Relaxed structures: R-3m PtCoO2(0001) on R-3c LaAlO3(0001)

8 cells of PtCoO2(0001) on 2 of LaAlO3(0001), with [1-210] along [2-1-10]; the film is strained by −5.0% and −5.0% in the plane and +2.2% along its normal. The learned potential PET-MAD placed the film on the substrate, for up to three pairs of terminations. DFT then relaxed up to 6 Å on each side of the interface, with the rest of the substrate held and the rest of the film rigid, and the same atoms of each slab alone.

The interface (18 Al, 16 Co, 18 La, 86 O and 16 Pt atoms), relaxed in r2SCAN+rVV10:
154
Lattice="-2.6748 4.6329 0 -8.0244 -4.6329 0 0 0 46.08" pbc="T T F"
O -5.95 2.6 7.12
La -5.327 -2.929 7.381
O -6.594 -0.942 7.545
O -9.304 -0.268 7.683
Al -8.057 -1.295 8.561
Al -5.385 3.041 8.658
O -6.782 -2.535 9.519
O -9.333 -2.216 9.544
La -10.658 -0.005 9.538
O -2.523 -0.035 9.457
O -4.114 2.171 9.514
O -4.148 -2.184 9.581
La -5.385 -0.006 9.624
O -7.773 -0.012 9.793
Al -2.652 1.532 10.512
Al -5.378 -3.07 10.704
O -5.556 -1.486 11.707
O -3.944 0.643 11.696
O -1.303 0.866 11.736
O -2.798 3.088 11.697
La -8.071 -1.582 11.754
La -2.634 -1.514 11.795
O -9.307 0.681 11.781
O -6.605 1.007 11.809
Al -5.362 0.017 12.827
Al 0 0.002 12.818
O -7.874 -3.089 13.916
La -5.35 -3.089 13.916
O -9.437 -0.902 13.916
O -4.087 -0.902 13.916
O -6.762 -0.642 13.916
O -1.413 -0.642 13.916
O -5.199 1.544 13.916
La -2.675 1.544 13.916
Al -8.024 -1.544 15.005
Al -2.675 -1.544 15.005
O -6.612 -2.186 16.094
O -8.175 0 16.094
La -5.35 0 16.094
O -2.825 0 16.094
La 0 0 16.094
O -6.612 2.186 16.094
O -1.262 2.186 16.094
O -3.937 2.447 16.094
Al -5.35 -3.089 17.183
Al -2.675 1.544 17.183
O -6.762 -3.73 18.271
La -8.024 -1.544 18.271
O -5.199 -1.544 18.271
La -2.675 -1.544 18.271
O -6.762 0.642 18.271
O -1.413 0.642 18.271
O -4.087 0.902 18.271
O -2.524 3.089 18.271
Al -5.35 0 19.36
Al 0 0 19.36
O -8.175 -3.089 20.449
La -5.35 -3.089 20.449
O -6.612 -0.902 20.449
O -9.287 -0.642 20.449
O -3.937 -0.642 20.449
O -5.5 1.544 20.449
La -2.675 1.544 20.449
O -3.937 3.73 20.449
Al -8.027 -1.535 21.546
Al -5.343 3.078 21.553
La -7.994 -4.605 22.613
O -7.921 0.017 22.626
La -5.375 -0.032 22.626
O -2.485 -0.024 22.642
O -4.103 2.117 22.611
O -1.414 2.437 22.592
O -6.74 -2.379 22.653
O -4.08 -2.196 22.681
Al -2.657 1.538 23.626
Al -5.373 -3.093 23.808
O -9.378 0.671 24.745
O -2.89 3.092 24.693
O -3.912 0.544 24.817
O -6.623 0.766 24.772
O -1.203 0.999 24.811
La -7.938 -1.47 24.868
O -5.442 -1.535 24.908
La -5.448 2.992 24.858
Al -10.651 -0.047 25.808
Al -5.442 -0.011 25.941
La -2.688 1.561 26.615
O -9.408 -0.987 26.772
O -5.128 1.549 26.816
O -1.372 -0.568 26.851
Pt -6.593 -0.76 28.201
Pt -7.863 -3.07 28.533
Pt -4.013 -0.787 28.585
Pt -7.946 1.557 28.565
Pt -9.239 -0.774 28.768
Pt -5.299 1.537 28.815
Pt -1.298 -0.705 28.871
Pt -2.566 1.581 29.131
O -9.269 -0.758 30.853
O -6.63 -0.783 30.919
O -5.302 1.538 30.875
O -7.961 1.55 30.933
O -3.953 3.871 30.91
O -7.973 -3.091 30.957
O -3.953 -0.769 30.958
O -2.621 1.535 31.098
Co -7.95 -1.541 31.928
Co -5.303 -1.542 31.934
Co -9.293 0.775 31.925
Co -6.632 0.755 31.919
Co -5.301 3.085 31.94
Co -3.979 0.75 31.984
Co -1.252 0.773 31.994
Co -2.603 3.114 31.97
O -9.298 -2.303 32.996
O -6.637 -2.326 32.981
O -10.615 0.008 32.995
O -7.956 0.004 32.977
O -5.312 -0.01 32.996
O -2.623 -0.017 33
O -6.625 2.311 32.976
O -3.948 2.329 32.991
Pt -9.304 -2.316 34.997
Pt -6.629 -2.316 34.997
Pt -10.641 0.001 34.997
Pt -7.967 0.001 34.997
Pt -5.292 0.001 34.997
Pt -2.617 0.001 34.997
Pt -6.629 2.317 34.997
Pt -3.954 2.317 34.997
O -9.31 -2.315 36.971
O -6.635 -2.315 36.971
O -10.647 0.002 36.971
O -7.973 0.002 36.971
O -5.298 0.002 36.971
O -2.623 0.002 36.971
O -6.635 2.318 36.971
O -3.96 2.318 36.971
Co -7.972 -3.087 38.043
Co -9.309 -0.77 38.043
Co -6.634 -0.77 38.043
Co -3.959 -0.77 38.043
Co -7.972 1.546 38.043
Co -5.297 1.546 38.043
Co -2.622 1.546 38.043
Co -3.959 3.863 38.043
O -7.972 -1.541 38.983
O -5.297 -1.541 38.983
O -9.309 0.775 38.983
O -6.634 0.775 38.983
O -3.959 0.775 38.983
O -1.285 0.775 38.983
O -5.297 3.091 38.983
O -2.622 3.091 38.983

The strained slab of R-3m PtCoO2(0001) alone (16 Co, 32 O and 16 Pt atoms), relaxed in r2SCAN+rVV10:
64
Lattice="-2.6748 4.6329 0 -8.0244 -4.6329 0 0 0 24" pbc="T T F"
Pt -7.958 -3.123 6.979
Pt -9.295 -0.806 6.977
Pt -6.621 -0.806 6.977
Pt -3.946 -0.806 6.98
Pt -7.958 1.51 6.979
Pt -5.283 1.51 6.978
Pt -2.608 1.51 6.978
Pt -3.946 3.827 6.98
O -7.957 -3.124 9.086
O -9.294 -0.808 9.086
O -6.62 -0.808 9.086
O -3.945 -0.808 9.086
O -7.957 1.509 9.086
O -5.283 1.509 9.086
O -2.608 1.509 9.086
O -3.945 3.825 9.086
Co -7.957 -1.58 10.108
Co -5.283 -1.58 10.108
Co -9.295 0.736 10.108
Co -6.62 0.736 10.108
Co -3.945 0.736 10.108
Co -1.27 0.736 10.108
Co -5.282 3.053 10.108
Co -2.608 3.053 10.108
O -9.295 -2.352 11.146
O -6.62 -2.352 11.146
O -10.632 -0.036 11.146
O -7.957 -0.036 11.146
O -5.283 -0.036 11.146
O -2.608 -0.036 11.146
O -6.62 2.281 11.146
O -3.945 2.28 11.146
Pt -9.297 -2.354 13.158
Pt -6.623 -2.354 13.158
Pt -10.635 -0.037 13.158
Pt -7.96 -0.037 13.158
Pt -5.285 -0.037 13.158
Pt -2.611 -0.037 13.158
Pt -6.623 2.279 13.158
Pt -3.948 2.279 13.158
O -9.303 -2.353 15.132
O -6.629 -2.353 15.132
O -10.641 -0.037 15.132
O -7.966 -0.037 15.132
O -5.291 -0.037 15.132
O -2.616 -0.037 15.132
O -6.629 2.28 15.132
O -3.954 2.28 15.132
Co -7.965 -3.125 16.204
Co -9.303 -0.808 16.204
Co -6.628 -0.808 16.204
Co -3.953 -0.808 16.204
Co -7.965 1.508 16.204
Co -5.29 1.508 16.204
Co -2.616 1.508 16.204
Co -3.953 3.825 16.204
O -7.965 -1.58 17.144
O -5.29 -1.58 17.144
O -9.303 0.737 17.144
O -6.628 0.737 17.144
O -3.953 0.737 17.144
O -1.278 0.737 17.144
O -5.29 3.053 17.144
O -2.616 3.053 17.144

The interface (18 Al, 16 Co, 18 La, 86 O and 16 Pt atoms), relaxed in r2SCAN+rVV10:
154
Lattice="-2.6748 4.6329 0 -8.0244 -4.6329 0 0 0 46.08" pbc="T T F"
O -5.95 2.6 6.646
La -5.327 -2.929 6.907
O -6.594 -0.942 7.071
O -9.304 -0.268 7.209
Al -8.057 -1.295 8.087
Al -5.385 3.041 8.184
O -6.782 -2.535 9.045
O -2.523 -0.035 8.983
O -4.114 2.171 9.04
O -9.333 -2.216 9.07
O -4.148 -2.184 9.107
La -10.658 -0.005 9.064
La -5.385 -0.006 9.15
O -7.773 -0.012 9.319
Al -2.652 1.532 10.038
Al -5.378 -3.07 10.23
O -5.556 -1.486 11.233
O -3.944 0.643 11.222
O -2.798 3.088 11.223
La -8.071 -1.582 11.28
La -2.634 -1.514 11.322
O -9.307 0.681 11.308
O -1.303 0.866 11.262
O -6.605 1.007 11.335
Al 0 0.002 12.344
Al -5.362 0.017 12.353
O -7.874 -3.089 13.442
La -5.35 -3.089 13.442
O -9.437 -0.902 13.442
O -4.087 -0.902 13.442
O -6.762 -0.642 13.442
O -1.413 -0.642 13.442
O -5.199 1.544 13.442
La -2.675 1.544 13.442
Al -8.024 -1.544 14.531
Al -2.675 -1.544 14.531
O -6.612 -2.186 15.62
O -8.175 0 15.62
La -5.35 0 15.62
O -2.825 0 15.62
La 0 0 15.62
O -6.612 2.186 15.62
O -1.262 2.186 15.62
O -3.937 2.447 15.62
Al -5.35 -3.089 16.709
Al -2.675 1.544 16.709
O -6.762 -3.73 17.797
La -8.024 -1.544 17.797
O -5.199 -1.544 17.797
La -2.675 -1.544 17.797
O -6.762 0.642 17.797
O -1.413 0.642 17.797
O -4.087 0.902 17.797
O -2.524 3.089 17.797
Al -5.35 0 18.886
Al 0 0 18.886
O -8.175 -3.089 19.975
La -5.35 -3.089 19.975
O -6.612 -0.902 19.975
O -9.287 -0.642 19.975
O -3.937 -0.642 19.975
O -5.5 1.544 19.975
La -2.675 1.544 19.975
O -3.937 3.73 19.975
Al -8.025 -1.533 21.084
Al -5.335 3.084 21.093
La -7.999 -4.61 22.143
La -5.37 -0.014 22.094
O -2.435 -0.02 22.146
O -4.086 2.097 22.1
O -6.73 -2.369 22.199
O -9.415 -2.196 22.154
O -4.092 -2.146 22.226
O -7.918 0.036 22.153
Al -2.652 1.507 23.224
Al -5.377 -3.069 23.364
O -3.874 0.501 24.22
O -2.957 3.071 24.162
O -9.383 0.653 24.324
O -6.612 0.842 24.284
La -8.043 -1.518 24.369
O -1.204 0.985 24.357
La -5.327 3.04 24.423
O -5.502 -1.55 24.587
Al -5.315 0.094 25.189
Al -2.655 4.434 25.312
O -9.465 -1.218 26.222
O -1.459 -0.442 26.338
O -4.907 1.168 26.464
La -2.678 1.573 26.912
O -7.995 -1.548 29.095
O -5.313 -1.539 29.068
O -9.331 0.774 29.074
O -6.647 0.773 29.102
O -3.956 0.782 29.092
O -1.319 0.787 29.072
O -5.305 3.095 29.115
O -2.644 3.076 29.073
Co -6.643 -2.315 30.033
Co -10.663 0.005 30.039
Co -7.998 0.002 30.03
Co -5.313 -0.002 30.041
Co -6.657 2.319 30.039
Co -9.324 -2.308 30.077
Co -2.634 -0.001 30.09
Co -3.98 2.323 30.084
O -7.984 -3.09 31.11
O -9.332 -0.76 31.115
O -6.651 -0.769 31.105
O -3.982 -0.774 31.124
O -7.989 1.545 31.113
O -5.318 1.543 31.119
O -2.638 1.549 31.138
O -3.966 3.867 31.13
Pt -7.988 -3.087 33.1
Pt -9.326 -0.768 33.102
Pt -6.65 -0.77 33.097
Pt -3.977 -0.771 33.107
Pt -7.989 1.546 33.1
Pt -5.314 1.546 33.104
Pt -2.638 1.547 33.113
Pt -3.975 3.863 33.11
O -7.988 -3.086 35.112
O -9.325 -0.77 35.112
O -6.65 -0.77 35.112
O -3.975 -0.77 35.112
O -7.988 1.547 35.112
O -5.313 1.547 35.112
O -2.638 1.547 35.112
O -3.975 3.863 35.112
Co -7.987 -1.542 36.156
Co -5.312 -1.542 36.156
Co -9.324 0.775 36.156
Co -6.649 0.775 36.156
Co -3.975 0.775 36.156
Co -1.3 0.775 36.156
Co -5.312 3.091 36.156
Co -2.637 3.091 36.156
O -9.325 -2.314 37.142
O -6.65 -2.314 37.142
O -10.662 0.002 37.142
O -7.987 0.002 37.142
O -5.313 0.002 37.142
O -2.638 0.002 37.142
O -6.65 2.319 37.142
O -3.975 2.319 37.142
Pt -8.019 -4.618 39.408
Pt -9.356 -2.301 39.408
Pt -6.681 -2.301 39.408
Pt -4.007 -2.301 39.408
Pt -8.019 0.015 39.408
Pt -5.344 0.015 39.408
Pt -2.669 0.015 39.408
Pt -4.007 2.332 39.408

The strained slab of R-3m PtCoO2(0001) alone (16 Co, 32 O and 16 Pt atoms), relaxed in r2SCAN+rVV10:
64
Lattice="-2.6748 4.6329 0 -8.0244 -4.6329 0 0 0 24" pbc="T T F"
O -7.997 -1.556 6.838
O -5.322 -1.556 6.838
O -9.334 0.761 6.838
O -6.66 0.761 6.838
O -3.985 0.761 6.838
O -1.31 0.761 6.838
O -5.322 3.077 6.838
O -2.647 3.077 6.838
Co -9.334 -2.328 7.782
Co -6.66 -2.328 7.782
Co -10.672 -0.012 7.782
Co -7.997 -0.012 7.782
Co -5.322 -0.012 7.782
Co -2.647 -0.012 7.782
Co -6.66 2.305 7.782
Co -3.985 2.305 7.782
O -7.997 -3.1 8.857
O -9.334 -0.784 8.857
O -6.659 -0.784 8.857
O -3.985 -0.784 8.857
O -7.997 1.533 8.857
O -5.322 1.533 8.857
O -2.647 1.533 8.857
O -3.985 3.849 8.857
Pt -7.997 -3.101 10.84
Pt -9.334 -0.785 10.84
Pt -6.659 -0.785 10.84
Pt -3.985 -0.785 10.84
Pt -7.997 1.532 10.84
Pt -5.322 1.532 10.84
Pt -2.647 1.532 10.84
Pt -3.985 3.848 10.84
O -7.997 -3.103 12.847
O -9.334 -0.786 12.847
O -6.659 -0.786 12.847
O -3.985 -0.786 12.847
O -7.997 1.53 12.847
O -5.322 1.53 12.847
O -2.647 1.53 12.847
O -3.984 3.847 12.847
Co -7.996 -1.558 13.89
Co -5.321 -1.558 13.89
Co -9.333 0.758 13.89
Co -6.659 0.758 13.89
Co -3.984 0.758 13.89
Co -1.309 0.758 13.89
Co -5.321 3.074 13.89
Co -2.646 3.074 13.89
O -9.334 -2.331 14.876
O -6.659 -2.331 14.876
O -10.671 -0.014 14.876
O -7.996 -0.014 14.876
O -5.322 -0.014 14.876
O -2.647 -0.014 14.876
O -6.659 2.302 14.876
O -3.984 2.302 14.876
Pt -6.691 -2.318 17.143
Pt -4.016 -2.318 17.143
Pt -8.028 -0.001 17.143
Pt -5.353 -0.001 17.143
Pt -2.678 -0.002 17.143
Pt -0.004 -0.002 17.143
Pt -4.016 2.315 17.143
Pt -1.341 2.315 17.143
